Relaxed point defects in K3BP2 (C2/c)

Each is one defect in a periodic cell, named by the atoms that it adds and removes. Nearby atoms may have rearranged, and its site needn't be the most stable one. Unless it was free, the lattice is the bulk crystal's, which may come from another functional.

K in place of one P atom (B8K25P15, charge +1, atomic moments summing to 0.4 μB), loosely relaxed in r2SCAN:
48
Lattice="6.089 0 8.3847 3.2473 8.8616 -8.4148 -3.2473 8.8616 8.4148" pbc="T T T"
B 2.476 7.057 -6.33
K 2.778 9.506 -3.247
P 3.902 6.665 -1.414
K 6.607 8.514 -0.279
K 1.903 12.788 -0.209
K 2.035 4.028 -0.103
K 2.683 9.2 0.398
P 0.649 15.693 1.058
P 5.353 11.326 1.161
P 0.742 6.847 1.343
K 8.501 10.252 1.779
K 4.004 14.478 1.993
K 3.894 5.905 2.078
K -0.77 10.23 2.077
B 3.858 11.373 2.097
B 3.592 2.523 2.244
P 2.352 11.369 3.016
P 2.059 2.298 3.103
P 7.114 7.196 3.057
K 1.926 16.9 3.678
K 0.301 13.78 3.998
K 0.409 5.005 4.076
K 4.854 9.284 4.148
K 5.839 4.137 4.302
K 1.054 8.483 4.406
K 5.747 12.774 4.424
P 3.697 6.355 5.415
P -0.887 10.935 5.361
P 3.829 15.158 5.494
B 2.239 15.312 6.241
K 2.438 3.254 6.282
B 2.196 6.406 6.342
B -2.397 10.909 6.265
K 2.102 12.11 6.317
K 6.703 7.099 6.486
B 6.485 10.205 6.806
P 5.406 2.094 7.099
P 0.674 6.483 7.221
P 5.055 11.089 7.247
K 3.255 8.519 8.29
K -0.594 9.368 8.452
K 4.132 4.904 8.645
K 3.994 13.878 8.624
P 1.844 11.568 9.735
B 5.258 6.985 10.515
P 3.693 7.007 11.323
K 1.951 9.477 12.467
K 3.651 7.462 14.634
